Relaxed structures: I4/mcm W5Si3(110) on F-43m AlP(110)

4 cells of W5Si3(110) on 6 of AlP(110), with [001] along [1-1-1]; the film is strained by −1.4% and −3.9% in the plane and +2.2% along its normal. The learned potential PET-MAD placed the film on the substrate, for up to three pairs of terminations. DFT then relaxed up to 6 Å on each side of the interface, with the rest of the substrate held and the rest of the film rigid, and the same atoms of each slab alone.

The interface (60 Al, 60 P, 48 Si and 80 W atoms), relaxed in r2SCAN+rVV10:
248
Lattice="7.7267 5.4636 0 -7.7267 10.9272 0 0 0 46.08" pbc="T T F"
P -0.005 1.223 6.95
P -3.868 6.686 6.95
P -0.005 6.686 6.95
P 3.858 6.686 6.95
P -3.868 12.15 6.95
P -0.005 12.15 6.95
Al 1.927 2.326 7.558
Al -1.936 7.79 7.558
Al 1.927 7.79 7.558
Al 5.791 7.79 7.558
Al -1.936 13.253 7.558
Al 1.927 13.253 7.558
Al -0.001 0.003 8.973
Al -3.864 5.466 8.973
Al -0.001 5.466 8.973
Al 3.862 5.466 8.973
Al -3.864 10.93 8.973
Al -0.001 10.93 8.973
P -1.934 4.099 9.067
P 1.93 4.099 9.067
P 5.793 4.099 9.067
P -5.797 9.562 9.067
P -1.934 9.562 9.067
P 1.93 9.562 9.067
P 0 1.342 10.966
Al 1.933 2.717 11.005
P -3.863 6.806 10.966
P 0 6.806 10.966
P 3.863 6.806 10.966
Al -1.93 8.181 11.005
Al 1.933 8.181 11.005
Al 5.796 8.181 11.005
P -3.863 12.269 10.966
P 0 12.269 10.966
Al -1.93 13.644 11.005
Al 1.933 13.644 11.005
Al 0 0 12.912
P -1.932 4.098 12.912
P 1.932 4.098 12.912
P 5.795 4.098 12.912
Al -3.863 5.464 12.912
Al 0 5.464 12.912
Al 3.863 5.464 12.912
P -5.795 9.561 12.912
P -1.932 9.561 12.912
P 1.932 9.561 12.912
Al -3.863 10.927 12.912
Al 0 10.927 12.912
P 0 1.366 14.844
Al -1.932 2.732 14.844
Al 1.932 2.732 14.844
P -3.863 6.83 14.844
P 0 6.83 14.844
P 3.863 6.83 14.844
Al -5.795 8.195 14.844
Al -1.932 8.195 14.844
Al 1.932 8.195 14.844
P -3.863 12.293 14.844
P 0 12.293 14.844
Al -1.932 13.659 14.844
Al 0 0 16.776
P -1.932 4.098 16.776
P 1.932 4.098 16.776
P 5.795 4.098 16.776
Al -3.863 5.464 16.776
Al 0 5.464 16.776
Al 3.863 5.464 16.776
P -5.795 9.561 16.776
P -1.932 9.561 16.776
P 1.932 9.561 16.776
Al -3.863 10.927 16.776
Al 0 10.927 16.776
P 0 1.366 18.707
Al -1.932 2.732 18.707
Al 1.932 2.732 18.707
P -3.863 6.83 18.707
P 0 6.83 18.707
P 3.863 6.83 18.707
Al -5.795 8.195 18.707
Al -1.932 8.195 18.707
Al 1.932 8.195 18.707
P -3.863 12.293 18.707
P 0 12.293 18.707
Al -1.932 13.659 18.707
P 5.795 4.195 20.538
P -1.955 4.147 20.608
Al 0.028 5.406 20.574
P -5.806 9.587 20.615
P 1.941 9.629 20.596
Al -3.829 10.87 20.572
Al -0.038 10.91 20.618
Al 0.012 0.047 20.669
Al 3.826 5.492 20.671
Al -3.882 5.55 20.729
P -1.938 9.457 20.735
P 1.946 4.035 20.789
Al -1.887 13.65 22.326
P -0.009 6.883 22.372
P -3.801 12.318 22.401
Al -1.871 2.786 22.515
Al -5.77 8.246 22.536
Al 1.921 8.276 22.492
P 0.022 12.324 22.494
P 3.87 6.948 22.565
P -0.008 1.34 22.669
Al 1.972 2.607 22.805
P -3.977 6.767 22.817
Al -1.972 8.193 22.884
Al -3.168 10.739 23.98
P 5.641 4.052 24.202
Al 0.897 5.891 24.214
Al -0.514 10.763 24.234
P -5.276 9.758 24.41
P -1.896 4.029 24.537
Al 4.058 5.737 24.588
P 1.281 9.24 24.569
Al 7.038 5.874 24.787
Al 2.576 11.325 24.894
P 2.227 2.836 25.276
P -1.689 8.246 25.381
Si -0.578 4.896 26.245
Si -2.491 11.736 26.234
W 2.096 5.117 26.337
W 0.488 7.479 26.323
W -5.375 11.461 26.319
Si 1.26 14.369 26.271
Si 3.247 7.59 26.388
W 5.941 7.819 26.39
W -3.751 9.201 26.389
W 4.432 10.094 26.439
W -1.39 14.204 26.373
W 0.149 12.043 26.491
W 1.905 9.561 27.236
W 0.689 2.926 27.287
W -2.007 6.756 27.328
W -1.193 9.82 27.302
W 2.701 12.512 27.314
W -3.893 13.629 27.255
W -0.029 16.355 27.34
W 4.608 5.654 27.369
W -1.578 4.196 28.698
Si 2.606 4.377 28.705
W 0.338 5.568 28.715
W 2.281 6.931 28.745
Si 0.032 8.124 28.702
Si -3.16 8.497 28.75
W -5.462 9.659 28.69
W -3.529 11.042 28.659
Si -5.788 12.218 28.713
W -1.592 12.383 28.742
Si -1.923 14.901 28.739
Si 6.496 7.107 28.752
W 4.216 8.288 28.756
Si 3.838 10.817 28.779
Si 0.709 11.184 28.75
W 0.358 13.75 28.801
W 3.804 2.718 30.091
W 0.742 2.951 30.105
W 4.603 5.661 30.094
W -1.983 6.808 30.11
W 1.879 9.533 30.116
W -1.176 9.775 30.1
W 2.67 12.526 30.111
W -0.043 16.355 30.132
Si -2.57 11.698 31.043
Si -0.627 4.873 31.054
Si 3.232 7.599 31.063
W -5.252 11.438 31.147
Si 1.333 14.453 31.077
W 2.073 5.152 31.156
W 0.532 7.322 31.168
W 5.939 7.881 31.155
W -3.712 9.265 31.154
W 4.408 10.063 31.181
W 0.137 11.986 31.177
W -1.401 14.159 31.175
Si 0.341 1.465 32.192
Si 2.272 2.83 32.194
Si 4.204 4.197 32.192
Si 6.135 5.562 32.194
Si -3.523 6.928 32.194
Si -1.591 8.294 32.192
Si 0.34 9.66 32.194
Si 2.272 11.026 32.192
W 0.148 3.788 33.224
W -1.397 5.971 33.224
W 4.011 6.52 33.224
W 2.466 8.703 33.224
W -1.784 10.618 33.224
W -3.329 12.8 33.224
W 2.079 13.35 33.224
W 0.535 15.532 33.224
Si 1.306 6.244 33.329
Si 5.17 8.976 33.329
Si -4.489 10.342 33.329
Si -0.625 13.074 33.329
W 1.873 1.345 34.265
W 5.737 4.077 34.265
W 2.672 4.314 34.262
W 6.535 7.046 34.262
W -0.058 8.175 34.265
W -3.123 8.412 34.262
W 3.805 10.907 34.265
W 0.74 11.144 34.262
W -1.594 4.192 35.636
W 0.339 5.563 35.638
W 2.269 6.924 35.636
W 4.203 8.294 35.638
W -5.456 9.66 35.638
W -3.526 11.022 35.636
W -1.592 12.392 35.638
W 0.337 13.753 35.636
Si 0.691 3.017 35.658
Si 4.554 5.749 35.658
Si -1.944 6.738 35.657
Si 1.919 9.47 35.657
Si -1.241 9.847 35.658
Si 2.623 12.579 35.658
Si -3.876 13.568 35.657
Si -0.013 16.3 35.657
W 2.648 4.349 37.072
W 6.511 7.081 37.072
W -0.037 8.141 37.067
W -3.147 8.447 37.072
W 3.826 10.873 37.067
W 0.716 11.178 37.072
W -5.832 12.238 37.067
W -1.969 14.97 37.067
W 0.153 3.777 38.033
W -1.406 5.979 38.028
W 4.017 6.508 38.033
W 2.457 8.71 38.028
W -1.778 10.606 38.033
W -3.338 12.808 38.028
W 2.085 13.338 38.033
W 0.526 15.54 38.028
Si 1.304 6.247 38.094
Si 5.168 8.979 38.094
Si -4.491 10.344 38.094
Si -0.627 13.076 38.094
Si 0.336 1.458 39.193
Si 2.268 2.827 39.193
Si 4.2 4.19 39.193
Si 6.131 5.558 39.193
Si -3.527 6.924 39.193
Si -1.595 8.288 39.193
Si 0.336 9.656 39.193
Si 2.268 11.019 39.193

The strained slab of I4/mcm W5Si3(110) alone (48 Si and 80 W atoms), relaxed in r2SCAN+rVV10:
128
Lattice="7.7267 5.4636 0 -7.7267 10.9272 0 0 0 26.88" pbc="T T F"
Si -0.63 4.94 6.926
Si 3.233 7.672 6.926
Si -2.561 11.77 6.926
Si 1.302 14.502 6.927
W 2.05 5.246 7.211
W 0.551 7.365 7.212
W 5.913 7.977 7.212
W -3.744 9.343 7.211
W 4.415 10.097 7.212
W -5.243 11.463 7.212
W 0.119 12.075 7.212
W -1.38 14.195 7.212
W 3.759 2.83 7.99
W 0.775 2.951 7.99
W 7.622 5.562 7.99
W 4.639 5.683 7.99
W -2.037 6.928 7.99
W 1.827 9.66 7.99
W -1.156 9.781 7.99
W 2.707 12.512 7.99
W -1.591 4.261 9.454
Si 2.606 4.457 9.489
W 0.326 5.616 9.458
W 2.273 6.993 9.454
Si 6.47 7.189 9.489
Si -0.007 8.152 9.49
W 4.19 8.348 9.458
Si -3.189 8.555 9.489
W -5.469 9.714 9.461
Si 3.857 10.884 9.489
W -3.523 11.09 9.452
Si 0.674 11.286 9.489
Si -5.802 12.25 9.489
W -1.606 12.446 9.46
W 0.341 13.822 9.452
Si -1.939 14.982 9.489
W 3.802 2.765 10.81
W 0.729 3.015 10.809
W 7.665 5.497 10.81
W 4.592 5.746 10.809
W -1.993 6.863 10.81
W 1.87 9.595 10.81
W -1.203 9.844 10.809
W 2.66 12.576 10.809
Si -0.633 4.938 11.788
Si 3.231 7.67 11.788
Si -2.565 11.767 11.788
Si 1.298 14.499 11.788
W 2.067 5.221 11.896
W 0.533 7.389 11.897
W 5.93 7.952 11.896
W -3.728 9.318 11.896
W 4.397 10.121 11.897
W -5.261 11.487 11.897
W 0.135 12.05 11.896
W -1.398 14.219 11.897
Si 0.334 1.524 12.918
Si 2.265 2.89 12.921
Si 4.197 4.256 12.918
Si 6.128 5.622 12.921
Si -3.53 6.987 12.921
Si -1.598 8.354 12.918
Si 0.333 9.719 12.921
Si 2.266 11.086 12.918
W 0.141 3.848 13.95
W -1.404 6.031 13.951
W 4.004 6.58 13.95
W 2.46 8.762 13.951
W -1.791 10.678 13.95
W -3.335 12.86 13.951
W 2.073 13.409 13.95
W 0.528 15.592 13.951
Si 1.3 6.304 14.056
Si 5.163 9.036 14.056
Si -4.495 10.402 14.056
Si -0.632 13.133 14.056
W 1.867 1.405 14.992
W 5.73 4.137 14.992
W 2.665 4.374 14.988
W 6.529 7.106 14.988
W -0.065 8.235 14.992
W -3.13 8.472 14.988
W 3.798 10.966 14.992
W 0.734 11.203 14.988
Si 0.684 3.077 16.385
W -1.601 4.252 16.363
W 0.333 5.622 16.364
Si 4.548 5.809 16.385
Si -1.951 6.798 16.384
W 2.262 6.984 16.363
W 4.196 8.354 16.364
Si 1.912 9.53 16.384
W -5.462 9.72 16.364
Si -1.247 9.906 16.385
W -3.533 11.081 16.363
W -1.599 12.452 16.364
Si 2.616 12.638 16.385
Si -3.883 13.628 16.384
W 0.331 13.813 16.363
Si -0.019 16.359 16.384
W 1.888 1.371 17.793
W 5.751 4.103 17.793
W 2.641 4.409 17.798
W 6.504 7.14 17.798
W -0.044 8.2 17.793
W -3.154 8.506 17.798
W 3.819 10.932 17.793
W 0.709 11.238 17.798
W 0.147 3.836 18.759
W -1.413 6.038 18.754
Si 1.298 6.306 18.82
W 4.01 6.568 18.759
W 2.451 8.77 18.754
Si 5.161 9.038 18.82
Si -4.497 10.404 18.82
W -1.785 10.666 18.759
W -3.344 12.868 18.754
Si -0.634 13.136 18.82
W 2.078 13.398 18.759
W 0.519 15.6 18.754
Si 0.33 1.518 19.919
Si 2.261 2.886 19.919
Si 4.193 4.25 19.919
Si 6.125 5.618 19.919
Si -3.534 6.984 19.919
Si -1.602 8.347 19.919
Si 0.33 9.716 19.919
Si 2.261 11.079 19.919

The interface (60 Al, 60 P, 48 Si and 80 W atoms), relaxed in r2SCAN+rVV10:
248
Lattice="7.7267 5.4636 0 -7.7267 10.9272 0 0 0 46.08" pbc="T T F"
P -0.005 1.223 6.733
P -3.868 6.686 6.733
P -0.005 6.686 6.733
P 3.858 6.686 6.733
P -3.868 12.15 6.733
P -0.005 12.15 6.733
Al 1.927 2.326 7.341
Al -1.936 7.79 7.341
Al 1.927 7.79 7.341
Al 5.791 7.79 7.341
Al -1.936 13.253 7.341
Al 1.927 13.253 7.341
Al -0.001 0.003 8.755
P -1.934 4.099 8.85
P 1.93 4.099 8.85
P 5.793 4.099 8.85
Al -3.864 5.466 8.755
Al -0.001 5.466 8.755
Al 3.862 5.466 8.755
P -5.797 9.562 8.85
P -1.934 9.562 8.85
P 1.93 9.562 8.85
Al -3.864 10.93 8.755
Al -0.001 10.93 8.755
P 0 1.342 10.748
P -3.863 6.806 10.748
P 0 6.806 10.748
P 3.863 6.806 10.748
P -3.863 12.269 10.748
P 0 12.269 10.748
Al 1.933 2.717 10.787
Al -1.93 8.181 10.787
Al 1.933 8.181 10.787
Al 5.796 8.181 10.787
Al -1.93 13.644 10.787
Al 1.933 13.644 10.787
Al 0 0 12.695
P -1.932 4.098 12.695
P 1.932 4.098 12.695
P 5.795 4.098 12.695
Al -3.863 5.464 12.695
Al 0 5.464 12.695
Al 3.863 5.464 12.695
P -5.795 9.561 12.695
P -1.932 9.561 12.695
P 1.932 9.561 12.695
Al -3.863 10.927 12.695
Al 0 10.927 12.695
P 0 1.366 14.627
Al -1.932 2.732 14.627
Al 1.932 2.732 14.627
P -3.863 6.83 14.627
P 0 6.83 14.627
P 3.863 6.83 14.627
Al -5.795 8.195 14.627
Al -1.932 8.195 14.627
Al 1.932 8.195 14.627
P -3.863 12.293 14.627
P 0 12.293 14.627
Al -1.932 13.659 14.627
Al 0 0 16.558
P -1.932 4.098 16.558
P 1.932 4.098 16.558
P 5.795 4.098 16.558
Al -3.863 5.464 16.558
Al 0 5.464 16.558
Al 3.863 5.464 16.558
P -5.795 9.561 16.558
P -1.932 9.561 16.558
P 1.932 9.561 16.558
Al -3.863 10.927 16.558
Al 0 10.927 16.558
P 0 1.366 18.49
Al -1.932 2.732 18.49
Al 1.932 2.732 18.49
P -3.863 6.83 18.49
P 0 6.83 18.49
P 3.863 6.83 18.49
Al -5.795 8.195 18.49
Al -1.932 8.195 18.49
Al 1.932 8.195 18.49
P -3.863 12.293 18.49
P 0 12.293 18.49
Al -1.932 13.659 18.49
P -1.928 4.121 20.411
P 5.803 4.126 20.428
P 1.967 4.165 20.395
Al 0.004 5.464 20.401
P -5.818 9.544 20.439
P -1.974 9.547 20.398
P 1.928 9.558 20.421
Al -3.898 10.925 20.432
Al -0.032 10.892 20.41
Al 3.853 10.911 20.371
Al 0.001 0.048 20.483
Al 3.907 5.537 20.513
Al 1.927 2.784 22.279
P -3.917 6.737 22.333
P -0.006 6.878 22.287
Al -2.014 8.141 22.286
P -3.886 12.341 22.342
Al 1.828 13.548 22.322
Al -1.91 13.629 22.306
P -0.023 1.448 22.424
Al -1.917 2.864 22.404
Al 1.936 8.224 22.37
P -0.064 12.183 22.363
P 3.906 6.909 22.533
Al 3.868 10.507 23.968
P -6.11 9.605 24.058
P -2.239 9.695 24.057
P -1.872 15.02 24.246
P 1.898 4.016 24.326
Al -4.295 11.034 24.27
Al 0.343 5.886 24.372
P -1.651 4.225 24.508
P 1.5 9.268 24.471
Al -0.188 11.002 24.451
Al -0.157 0.254 24.615
Al 4.719 6.401 24.787
Si 0.999 2.261 25.536
Si 4.037 4.004 25.507
Si 2.343 11.248 25.649
Si -1.329 8.511 25.681
Si -6.141 9.239 26.361
W -1.504 2.61 26.451
W 2.264 5.487 26.479
W 0.832 7.705 26.475
W -3.048 4.885 26.628
Si 3.489 7.936 26.616
W -1.146 14.483 26.648
W -3.427 9.609 26.685
W -4.975 11.779 26.724
Si -2.285 12.04 26.667
W 0.355 12.318 26.734
Si -0.394 5.186 26.758
W 0.209 0.242 27.543
W 4.824 5.962 27.603
W -1.796 7.076 27.642
W -4.75 7.414 27.65
W -0.893 10.116 27.629
W 4.06 2.984 27.68
W 0.989 3.301 27.743
W 2.127 9.827 27.684
Si -1.01 1.937 28.952
Si 6.053 4.316 29.016
Si 2.866 4.719 28.984
Si -3.622 5.649 29.038
W 2.527 7.234 29.027
Si 0.249 8.386 28.988
W 4.469 8.582 28.99
Si -2.889 8.824 29.046
W -5.193 9.967 29.028
W 0.607 14.098 29.036
Si 2.16 1.561 29.062
W -1.343 4.495 29.082
W 0.59 5.875 29.057
W -3.255 11.347 29.079
Si 0.971 11.553 29.059
W -1.323 12.703 29.084
W 0.186 0.288 30.391
W 4.062 3.035 30.44
W 0.99 3.251 30.442
W 4.866 5.98 30.397
W -1.733 7.116 30.418
W -4.789 7.382 30.393
W 2.133 9.848 30.429
W -0.925 10.083 30.409
Si 3.508 7.915 31.346
Si -0.358 5.197 31.379
Si -6.165 9.296 31.37
Si -2.296 12.018 31.387
W -1.526 2.732 31.478
W -3.072 4.912 31.476
W 2.338 5.464 31.478
W 0.791 7.643 31.476
W -3.458 9.562 31.478
W -5.004 11.741 31.476
W 0.406 12.294 31.478
W -1.141 14.473 31.476
Si 0.597 1.772 32.508
Si 2.53 3.138 32.506
Si 4.461 4.504 32.508
Si 6.393 5.87 32.506
Si -3.265 7.236 32.506
Si -1.334 8.601 32.508
Si 0.598 9.968 32.506
Si 2.529 11.333 32.508
W 0.404 4.096 33.538
W -1.139 6.279 33.538
W 4.267 6.827 33.538
W -5.391 8.193 33.538
W 2.724 9.011 33.538
W -6.934 10.377 33.538
W -1.528 10.925 33.538
W -3.071 13.109 33.538
Si -2.3 3.821 33.643
Si 1.563 6.553 33.643
Si -4.232 10.651 33.643
Si -0.369 13.383 33.643
W 2.13 1.654 34.577
W -0.935 1.892 34.58
W 5.993 4.386 34.577
W 2.928 4.624 34.58
W -3.665 5.752 34.577
W 0.198 8.483 34.577
W -2.867 8.721 34.58
W 0.997 11.453 34.58
Si 0.23 0.204 35.959
Si 4.093 2.936 35.959
Si 0.962 3.338 35.959
W -1.34 4.5 35.96
W 0.6 5.871 35.959
Si 4.825 6.07 35.959
Si -1.702 7.034 35.959
W 2.523 7.231 35.96
Si -4.833 7.436 35.959
W 4.463 8.603 35.959
Si 2.161 9.766 35.959
W -5.195 9.969 35.959
Si -0.97 10.168 35.959
W -3.272 11.329 35.96
W -1.332 12.7 35.959
W 0.592 14.061 35.96
W 2.101 1.602 37.373
W -0.905 1.941 37.373
W 5.964 4.334 37.373
W 2.959 4.673 37.373
W -3.694 5.7 37.373
W 0.169 8.431 37.373
W -2.836 8.771 37.373
W 1.027 11.502 37.373
W 0.453 4.088 38.31
W -1.184 6.287 38.311
W 4.316 6.819 38.31
W -5.342 8.185 38.31
W 2.679 9.019 38.311
W -6.98 10.385 38.311
W -1.479 10.917 38.31
W -3.116 13.117 38.311
Si -2.3 3.821 38.437
Si 1.564 6.553 38.437
Si -4.231 10.651 38.437
Si -0.368 13.383 38.437
Si 2.528 3.134 39.42
Si 6.391 5.866 39.42
Si -3.267 7.232 39.42
Si 0.596 9.964 39.42

The strained slab of I4/mcm W5Si3(110) alone (48 Si and 80 W atoms), relaxed in r2SCAN+rVV10:
128
Lattice="7.7267 5.4636 0 -7.7267 10.9272 0 0 0 26.88" pbc="T T F"
Si 0.517 1.833 6.535
Si 4.38 4.565 6.535
Si -1.415 8.663 6.535
Si 2.449 11.395 6.535
Si -0.449 5.248 7.464
Si 3.415 7.98 7.464
Si -6.244 9.346 7.464
Si -2.38 12.078 7.464
W -1.555 2.773 7.664
W -3.206 4.991 7.664
W 2.308 5.505 7.664
W 0.658 7.723 7.664
W -3.487 9.603 7.664
W -5.137 11.821 7.664
W 0.377 12.334 7.664
W -1.274 14.553 7.664
W 0.043 0.319 8.547
W 3.906 3.05 8.547
W 0.991 3.348 8.547
W 4.855 6.08 8.547
W -1.889 7.148 8.547
W -4.804 7.446 8.547
W 1.974 9.88 8.547
W -0.94 10.178 8.547
Si 2.078 1.618 9.992
Si -1.044 2.049 9.993
Si 5.941 4.35 9.992
W -1.412 4.578 9.96
Si 2.819 4.781 9.993
Si -3.717 5.716 9.992
W 0.515 5.919 9.96
W 2.451 7.309 9.96
Si 0.146 8.447 9.992
W 4.378 8.651 9.96
Si -2.976 8.879 9.993
W -5.28 10.017 9.96
W -3.344 11.407 9.96
Si 0.888 11.611 9.993
W -1.417 12.748 9.96
W 0.519 14.139 9.96
W 0.121 0.34 11.341
W 3.984 3.071 11.341
W 0.913 3.327 11.342
W 4.777 6.059 11.342
W -1.811 7.169 11.341
W -4.882 7.425 11.342
W 2.053 9.901 11.341
W -1.018 10.157 11.342
Si -0.448 5.248 12.298
Si 3.415 7.98 12.298
Si -6.244 9.346 12.298
Si -2.38 12.078 12.298
W -1.607 2.793 12.409
W -3.154 4.972 12.407
W 2.256 5.525 12.409
W 0.71 7.704 12.407
W -3.539 9.623 12.409
W -5.085 11.802 12.407
W 0.325 12.354 12.409
W -1.222 14.534 12.407
Si 0.516 1.833 13.439
Si 2.449 3.199 13.437
Si 4.38 4.564 13.439
Si 6.312 5.931 13.437
Si -3.346 7.297 13.437
Si -1.415 8.662 13.439
Si 0.517 10.028 13.437
Si 2.448 11.394 13.439
W 0.323 4.156 14.47
W -1.22 6.34 14.469
W 4.186 6.888 14.47
W -5.472 8.254 14.47
W 2.643 9.072 14.469
W -7.015 10.438 14.469
W -1.609 10.986 14.47
W -3.152 13.17 14.469
Si -2.382 3.882 14.574
Si 1.482 6.614 14.574
Si -4.313 10.712 14.574
Si -0.45 13.443 14.574
W 2.049 1.715 15.508
W -1.016 1.953 15.511
W 5.912 4.447 15.508
W 2.847 4.685 15.511
W -3.747 5.812 15.508
W 0.117 8.544 15.508
W -2.948 8.782 15.511
W 0.915 11.514 15.511
Si 0.148 0.265 16.89
Si 4.012 2.997 16.89
Si 0.881 3.399 16.89
W -1.421 4.56 16.891
W 0.519 5.932 16.89
Si 4.744 6.131 16.89
Si -1.783 7.095 16.89
W 2.442 7.292 16.891
Si -4.914 7.497 16.89
W 4.382 8.664 16.89
Si 2.08 9.826 16.89
W -5.276 10.029 16.89
Si -1.051 10.229 16.89
W -3.353 11.39 16.891
W -1.413 12.761 16.89
W 0.511 14.122 16.891
W 2.02 1.663 18.304
W -0.986 2.002 18.305
W 5.883 4.394 18.304
W 2.878 4.734 18.305
W -3.775 5.76 18.304
W 0.088 8.492 18.304
W -2.917 8.831 18.305
W 0.946 11.563 18.305
W 0.372 4.149 19.242
W -1.266 6.348 19.242
W 4.235 6.88 19.242
W -5.423 8.246 19.242
W 2.598 9.08 19.242
W -7.061 10.446 19.242
W -1.56 10.978 19.242
W -3.197 13.178 19.242
Si -2.381 3.882 19.369
Si 1.482 6.614 19.369
Si -4.313 10.711 19.369
Si -0.449 13.443 19.369
Si 2.447 3.195 20.352
Si 6.31 5.927 20.352
Si -3.348 7.293 20.352
Si 0.515 10.025 20.352
